Relaxed structures: R-3m Sb2Te2Se(0001) on F-43m GaAs(111)A

4 cells of Sb2Te2Se(0001) on 4 of GaAs(111)A, with [11-20] along [10-1]; the film is strained by −4.9% and −4.9% in the plane and +5.4% along its normal. The learned potential PET-MAD placed the film on the substrate, for up to three pairs of terminations. DFT then relaxed up to 6 Å on each side of the interface, with the rest of the substrate held and the rest of the film rigid, and the same atoms of each slab alone.

The interface (28 As, 28 Ga, 24 Sb, 12 Se and 24 Te atoms), relaxed in r2SCAN+rVV10:
116
Lattice="7.9899 0 0 3.9949 6.9194 0 0 0 67.2" pbc="T T F"
Ga 7.988 0.003 7.105
As 3.997 2.302 7.97
As 7.989 2.205 8.395
As 5.909 5.815 8.384
As 10.079 5.814 8.39
Ga 2.13 3.381 9.047
Ga 3.997 0.145 9.052
Ga 5.86 3.387 9.052
Ga 4.004 6.919 9.613
As 5.996 3.461 11.58
As 9.984 3.462 11.577
As 7.991 6.913 11.579
As 3.994 6.918 11.916
Ga 1.998 1.153 12.469
Ga 5.992 1.153 12.469
Ga 3.995 4.613 12.469
Ga 7.99 4.613 12.469
As 1.998 1.153 14.915
As 5.992 1.153 14.915
As 3.995 4.613 14.915
As 7.99 4.613 14.915
Ga 3.995 2.307 15.731
Ga 7.99 2.307 15.731
Ga 5.992 5.766 15.731
Ga 9.987 5.766 15.731
As 3.995 2.307 18.177
As 7.99 2.307 18.177
As 5.992 5.766 18.177
As 9.987 5.766 18.177
Ga 0 0 18.992
Ga 3.995 0 18.992
Ga 1.998 3.46 18.992
Ga 5.992 3.46 18.992
As 0 0 21.439
As 3.995 0 21.439
As 1.998 3.46 21.439
As 5.992 3.46 21.439
Ga 1.998 1.153 22.254
Ga 5.992 1.153 22.254
Ga 3.995 4.613 22.254
Ga 7.99 4.613 22.254
As 1.984 1.144 24.694
As 6.001 1.15 24.693
As 3.998 4.619 24.693
As 7.997 4.616 24.717
Ga 3.99 2.301 25.468
Ga 7.988 2.302 25.558
Ga 5.989 5.763 25.558
Ga 10.003 5.773 25.564
As 3.971 2.289 27.948
As 7.971 2.024 28.032
As 5.743 5.884 28.032
As 10.275 5.928 28.038
Ga 6.108 3.521 28.204
Ga 9.834 3.554 28.203
Ga 7.998 6.734 28.202
Te 4.024 6.906 31.229
Te 2.033 3.443 31.267
Te 6.025 3.444 31.271
Te 8.023 6.913 31.264
Sb 4.015 2.285 33.106
Sb 8.012 2.26 33.074
Sb 5.991 5.76 33.069
Sb 10.022 5.754 33.069
Se 2.022 1.136 34.949
Se 4.02 4.598 34.949
Se 6.019 1.135 34.951
Se 8.012 4.594 35.016
Sb 2.017 3.438 36.849
Sb 6.012 3.438 36.849
Sb 4.015 6.898 36.849
Sb 8.01 6.898 36.849
Te 4.014 2.285 38.673
Te 8.009 2.285 38.673
Te 6.011 5.744 38.673
Te 10.006 5.744 38.673
Te 2.016 1.131 41.937
Te 6.011 1.131 41.937
Te 4.013 4.591 41.937
Te 8.008 4.591 41.937
Sb 2.017 3.438 43.762
Sb 6.012 3.438 43.762
Sb 4.015 6.898 43.762
Sb 8.009 6.898 43.762
Se 4.013 2.284 45.65
Se 8.008 2.284 45.65
Se 6.01 5.743 45.65
Se 10.005 5.743 45.65
Sb 2.017 1.132 47.536
Sb 6.012 1.132 47.536
Sb 4.015 4.592 47.536
Sb 8.01 4.592 47.536
Te 2.016 3.438 49.361
Te 6.011 3.438 49.361
Te 4.014 6.898 49.361
Te 8.009 6.898 49.361
Te 4.013 2.284 52.625
Te 8.008 2.284 52.625
Te 6.011 5.744 52.625
Te 10.006 5.744 52.625
Sb 2.017 1.131 54.449
Sb 6.012 1.131 54.449
Sb 4.015 4.591 54.449
Sb 8.009 4.591 54.449
Se 2.02 3.438 56.349
Se 6.015 3.438 56.349
Se 4.017 6.898 56.349
Se 8.012 6.898 56.349
Sb 4.019 2.286 58.248
Sb 8.014 2.286 58.248
Sb 6.016 5.746 58.248
Sb 10.011 5.746 58.248
Te 2.022 1.131 60.064
Te 6.017 1.131 60.064
Te 4.02 4.591 60.064
Te 8.014 4.591 60.064

The strained slab of R-3m Sb2Te2Se(0001) alone (24 Sb, 12 Se and 24 Te atoms), relaxed in r2SCAN+rVV10:
60
Lattice="7.9899 0 0 3.9949 6.9194 0 0 0 43.2" pbc="T T F"
Te 2.014 3.429 7.222
Te 6.01 3.428 7.221
Te 4.012 6.889 7.222
Te 8.007 6.889 7.221
Sb 3.997 2.267 9.032
Sb 7.992 2.267 9.033
Sb 5.995 5.727 9.031
Sb 9.989 5.727 9.032
Se 2.012 1.12 10.916
Se 6.007 1.12 10.916
Se 4.009 4.58 10.915
Se 8.004 4.58 10.916
Sb 2.005 3.422 12.8
Sb 6 3.422 12.8
Sb 4.003 6.882 12.8
Sb 7.997 6.882 12.8
Te 4.002 2.268 14.624
Te 7.996 2.268 14.624
Te 5.999 5.728 14.624
Te 9.994 5.728 14.624
Te 2.003 1.115 17.889
Te 5.998 1.115 17.889
Te 4.001 4.574 17.889
Te 7.996 4.574 17.889
Sb 2.005 3.422 19.713
Sb 6 3.422 19.713
Sb 4.002 6.881 19.713
Sb 7.997 6.881 19.713
Se 4 2.267 21.601
Se 7.995 2.267 21.601
Se 5.998 5.727 21.601
Se 9.993 5.727 21.601
Sb 2.005 1.116 23.488
Sb 6 1.116 23.488
Sb 4.003 4.575 23.488
Sb 7.997 4.575 23.488
Te 2.004 3.421 25.312
Te 5.999 3.421 25.312
Te 4.002 6.881 25.312
Te 7.996 6.881 25.312
Te 4.001 2.268 28.576
Te 7.996 2.268 28.576
Te 5.998 5.728 28.576
Te 9.993 5.728 28.576
Sb 2.005 1.115 30.4
Sb 6 1.115 30.4
Sb 4.002 4.575 30.4
Sb 7.997 4.575 30.4
Se 2.008 3.422 32.3
Se 6.003 3.422 32.3
Se 4.005 6.882 32.3
Se 8 6.882 32.3
Sb 4.007 2.27 34.2
Sb 8.002 2.27 34.2
Sb 6.004 5.729 34.2
Sb 9.999 5.729 34.2
Te 2.01 1.115 36.015
Te 6.005 1.115 36.015
Te 4.007 4.574 36.015
Te 8.002 4.574 36.015

The interface (28 As, 28 Ga, 24 Sb, 12 Se and 24 Te atoms), relaxed in r2SCAN+rVV10:
116
Lattice="7.9899 0 0 3.9949 6.9194 0 0 0 67.2" pbc="T T F"
As 4.051 2.331 6.779
As 7.944 2.33 6.781
As 5.997 5.704 6.776
Ga 0.418 0.232 7.877
Ga 3.59 0.231 7.874
Ga 2.004 2.982 7.874
Ga 5.997 3.459 7.856
As 5.994 3.458 10.309
As 9.989 3.481 10.284
As 8.008 6.909 10.287
As 11.969 6.908 10.287
Ga 1.998 1.155 11.111
Ga 5.993 1.17 11.107
Ga 4.011 4.605 11.108
Ga 7.975 4.605 11.108
As 1.998 1.153 13.565
As 5.992 1.153 13.565
As 3.995 4.613 13.565
As 7.99 4.613 13.565
Ga 3.995 2.307 14.381
Ga 7.99 2.307 14.381
Ga 5.992 5.766 14.381
Ga 9.987 5.766 14.381
As 3.995 2.307 16.827
As 7.99 2.307 16.827
As 5.992 5.766 16.827
As 9.987 5.766 16.827
Ga 0 0 17.642
Ga 3.995 0 17.642
Ga 1.998 3.46 17.642
Ga 5.992 3.46 17.642
As 0 0 20.089
As 3.995 0 20.089
As 1.998 3.46 20.089
As 5.992 3.46 20.089
Ga 1.998 1.153 20.904
Ga 5.992 1.153 20.904
Ga 3.995 4.613 20.904
Ga 7.99 4.613 20.904
As 1.998 1.153 23.351
As 5.992 1.153 23.351
As 3.995 4.613 23.351
As 7.99 4.613 23.351
Ga 5.993 5.748 24.05
Ga 4 2.306 24.146
Ga 7.986 2.306 24.156
Ga 9.988 5.791 24.326
As 6.002 5.697 26.445
As 3.886 2.301 26.6
As 8.095 2.302 26.616
Ga 5.99 3.369 26.915
As 10.001 5.947 26.925
Ga 3.767 0.049 27.605
Ga 0.254 0.05 27.622
Ga 9.989 3.589 27.56
As 2.019 0.245 29.464
Te 2.038 2.764 30.032
Te 6.058 1.955 31.467
Te 3.992 5.526 31.64
Te 8.065 5.564 31.647
Sb 6.03 4.22 33.203
Sb 8.261 0.94 33.327
Sb 3.658 0.998 33.29
Sb 10.038 4.419 33.571
Se 6.058 6.606 35.217
Se 10.022 6.596 35.153
Se 4.044 3.155 35.351
Se 8.003 3.156 35.365
Sb 2.041 2.005 37.142
Sb 6.036 2.005 37.142
Sb 4.038 5.464 37.142
Sb 8.034 5.464 37.142
Te 4.038 0.851 38.966
Te 8.033 0.851 38.966
Te 6.035 4.311 38.966
Te 10.03 4.311 38.966
Te 4.037 3.157 42.23
Te 8.032 3.157 42.23
Te 6.034 6.617 42.23
Te 10.029 6.617 42.23
Sb 2.041 2.004 44.055
Sb 6.036 2.004 44.055
Sb 4.038 5.464 44.055
Sb 8.033 5.464 44.055
Se 4.036 0.85 45.943
Se 8.031 0.85 45.943
Se 6.034 4.31 45.943
Se 10.029 4.31 45.943
Sb 4.039 3.158 47.83
Sb 8.034 3.158 47.83
Sb 6.036 6.618 47.83
Sb 10.031 6.618 47.83
Te 2.04 2.004 49.654
Te 6.035 2.004 49.654
Te 4.038 5.464 49.654
Te 8.033 5.464 49.654
Te 4.037 0.85 52.918
Te 8.032 0.85 52.918
Te 6.034 4.31 52.918
Te 10.029 4.31 52.918
Sb 4.038 3.157 54.742
Sb 8.033 3.157 54.742
Sb 6.036 6.617 54.742
Sb 10.031 6.617 54.742
Se 2.044 2.005 56.642
Se 6.039 2.005 56.642
Se 4.041 5.464 56.642
Se 8.036 5.464 56.642
Sb 4.043 0.852 58.542
Sb 8.038 0.852 58.542
Sb 6.04 4.312 58.542
Sb 10.035 4.312 58.542
Te 4.043 3.157 60.357
Te 8.038 3.157 60.357
Te 6.041 6.617 60.357
Te 10.036 6.617 60.357
